Relaxed point defects in Li2Al2SiAs4 (Pnma)

Each is one defect in a periodic cell, named by the atoms that it adds and removes. Nearby atoms may have rearranged, and its site needn't be the most stable one. Unless it was free, the lattice is the bulk crystal's, which may come from another functional.

One interstitial H atom (Al16As32HLi16Si8, charge +1), loosely relaxed in r2SCAN:
73
Lattice="0 8.1568 -6.5522 0 8.1568 6.5522 13.9427 0 0" pbc="T T T"
Al 11.698 8.151 -5.502
As 2.394 8.058 -5.144
As 12.958 6.138 -4.917
As 9.356 8.06 -4.717
As 12.646 10.212 -4.61
Al 4.743 8.127 -4.36
Si 1.308 6.139 -4.33
Li 7.95 10.213 -4.262
Li 3.145 10.226 -3.44
Li 11.04 6.135 -3.176
H 1.259 10.126 -3.132
Li 5.971 6.142 -2.323
Si 12.483 10.209 -2.259
Al 9.184 4.073 -2.23
Al 9.153 8.189 -2.237
Al 9.156 12.234 -2.237
As 1.28 6.13 -1.965
As 4.577 3.981 -1.85
As 4.54 8.302 -1.867
As 4.544 12.121 -1.87
As 7.937 2.056 -1.637
As 0.915 10.191 -1.621
As 7.921 10.213 -1.626
As 11.527 3.974 -1.438
As 11.487 8.271 -1.44
As 11.493 12.151 -1.44
As 8.246 6.127 -1.34
As 8.248 14.297 -1.34
Al 2.223 4.077 -1.076
Si 5.657 2.054 -1.028
Li 12.936 6.126 -1.001
Al 2.238 8.142 -1.004
Si 5.634 10.21 -1.033
Al 2.238 12.26 -1.026
Li 12.936 14.299 -0.998
Li 4.114 6.109 -0.132
Li 4.109 14.303 -0.134
Li 9.828 2.056 0.101
Li 9.814 10.213 0.125
Li 0.993 2.051 0.914
Al 11.7 4.117 1.05
Si 8.292 6.129 1.015
Al 11.683 8.127 1.042
Al 11.682 12.299 1.041
Si 8.289 14.295 1.015
As 5.662 2.053 1.332
As 5.658 10.211 1.328
As 2.394 4.207 1.411
As 2.376 12.348 1.438
As 2.383 8.068 1.453
As 5.999 6.135 1.608
As 12.959 6.131 1.63
As 5.995 14.287 1.607
As 9.359 4.207 1.834
As 9.353 8.05 1.839
As 9.352 12.376 1.838
As 12.566 10.214 1.902
Li 1.051 10.212 2.042
Al 4.748 4.139 2.187
Si 1.308 6.125 2.226
Al 4.745 8.135 2.204
Al 4.74 12.287 2.2
Li 7.946 10.214 2.291
Li 11.042 6.133 3.372
Li 3.222 10.215 3.382
Li 5.974 6.124 4.23
Al 9.184 8.194 4.323
Si 12.578 10.211 4.275
As 1.278 6.123 4.588
As 4.581 8.283 4.703
As 0.987 10.207 4.796
As 11.527 8.293 5.113
Al 2.225 8.181 5.472

One interstitial H atom (Al16As32HLi16Si8, charge -1), loosely relaxed in r2SCAN:
73
Lattice="0 8.1568 -6.5522 0 8.1568 6.5522 13.9427 0 0" pbc="T T T"
Al 11.736 8.149 -5.528
As 2.448 8.033 -5.115
As 13.004 6.141 -4.888
As 9.398 8.033 -4.689
As 12.774 10.197 -4.692
Si 1.363 6.122 -4.277
Al 4.779 8.148 -4.313
Li 8.026 10.198 -4.225
Li 2.836 10.196 -3.291
Li 11.085 6.138 -3.16
H 10.426 10.195 -3.042
Si 11.884 10.195 -2.52
Li 5.953 6.112 -2.293
Al 9.207 4.067 -2.23
Al 9.206 8.149 -2.182
Al 9.208 12.244 -2.183
As 1.377 6.159 -1.918
As 4.588 3.95 -1.829
As 4.609 8.28 -1.83
As 4.607 12.114 -1.829
As 0.866 10.196 -1.653
As 0.977 2.039 -1.608
As 7.961 10.198 -1.639
As 11.554 3.976 -1.455
As 11.525 8.188 -1.386
As 11.527 12.203 -1.386
As 8.219 6.088 -1.329
As 8.222 14.305 -1.328
Al 2.238 8.312 -1.063
Al 2.237 12.082 -1.063
Si 5.683 2.041 -1.018
Al 2.25 4.067 -1.048
Li 13.027 6.112 -0.97
Si 5.686 10.197 -1.022
Li 13.027 14.283 -0.972
Li 4.066 6.172 -0.112
Li 4.064 14.221 -0.113
Li 9.867 2.041 0.111
Li 9.864 10.197 0.128
Li 1.007 10.196 0.925
Li 1.117 2.04 1.007
Al 11.738 4.088 1.024
Si 8.306 6.109 1.028
Si 8.306 14.285 1.029
Al 11.753 8.123 1.08
Al 11.755 12.27 1.079
As 5.736 2.041 1.34
As 5.695 10.197 1.342
As 2.446 4.205 1.435
As 2.428 8.037 1.444
As 2.426 12.356 1.443
As 6.011 6.12 1.633
As 6.01 14.271 1.631
As 13.005 6.098 1.667
As 9.395 8.031 1.842
As 9.398 12.364 1.841
As 9.401 4.207 1.861
As 12.683 10.197 1.949
Al 4.778 4.089 2.24
Al 4.759 8.14 2.24
Al 4.757 12.254 2.24
Si 1.363 6.116 2.276
Li 7.989 10.198 2.289
Li 2.855 10.197 3.155
Li 11.085 6.099 3.393
Li 5.954 6.124 4.261
Al 9.205 8.17 4.322
Si 12.63 10.196 4.305
As 1.379 6.079 4.635
As 4.59 8.287 4.722
As 7.971 10.198 4.91
As 11.551 8.261 5.096
Al 2.251 8.172 5.504

One interstitial H atom (Al16As32HLi16Si8, atomic moments summing to 0.4 μB), loosely relaxed in r2SCAN:
73
Lattice="0 8.1568 -6.5522 0 8.1568 6.5522 13.9427 0 0" pbc="T T T"
Al 11.69 8.137 -5.536
As 2.398 8.063 -5.132
As 12.97 6.139 -4.928
As 9.352 8.049 -4.724
As 12.598 10.21 -4.662
Al 4.747 8.134 -4.351
Si 1.322 6.139 -4.309
Li 7.966 10.211 -4.265
Li 3.083 10.213 -3.341
Li 11.052 6.141 -3.2
H 1.177 10.202 -3.022
Li 5.964 6.12 -2.347
Si 12.462 10.212 -2.292
Al 9.189 4.082 -2.242
Al 9.145 8.167 -2.235
Al 9.151 12.254 -2.236
As 1.318 6.17 -1.941
As 4.606 8.278 -1.864
As 4.596 12.138 -1.863
As 4.573 3.97 -1.849
As 7.934 10.213 -1.654
As 11.527 4.009 -1.459
As 11.459 8.258 -1.453
As 0.895 10.201 -1.481
As 11.465 12.169 -1.454
As 8.208 6.109 -1.347
As 8.21 14.31 -1.348
Al 2.215 4.082 -1.071
Si 5.669 2.053 -1.026
Li 12.95 6.153 -1.007
Al 2.297 8.214 -1.001
Si 5.663 10.21 -1.046
Al 2.287 12.198 -1
Li 12.95 14.278 -1.005
Li 4.111 6.107 -0.146
Li 4.102 14.307 -0.146
Li 9.847 2.052 0.097
Li 9.828 10.21 0.105
Li 0.971 2.051 0.938
Al 11.695 4.126 1.014
Si 8.279 6.124 1.007
Al 11.689 8.123 1.013
Al 11.689 12.301 1.012
Si 8.277 14.293 1.006
As 5.677 2.052 1.334
As 5.678 10.208 1.32
As 2.396 4.198 1.419
As 2.386 8.08 1.462
As 2.38 12.337 1.461
As 5.987 6.133 1.606
As 12.971 6.13 1.625
As 5.983 14.28 1.6
As 9.359 4.213 1.826
As 9.357 8.042 1.824
As 9.358 12.378 1.823
As 12.554 10.211 1.9
Li 1.03 10.207 2.056
Al 4.745 4.127 2.201
Si 1.324 6.124 2.243
Al 4.742 8.141 2.203
Al 4.737 12.275 2.201
Li 7.964 10.211 2.282
Li 11.055 6.128 3.354
Li 3.203 10.208 3.389
Li 5.963 6.139 4.212
Al 9.185 8.182 4.31
Si 12.552 10.21 4.277
As 1.317 6.089 4.611
As 4.576 8.291 4.704
As 0.973 10.208 4.808
As 7.948 10.212 4.9
As 11.521 8.26 5.096
Al 2.216 8.179 5.481
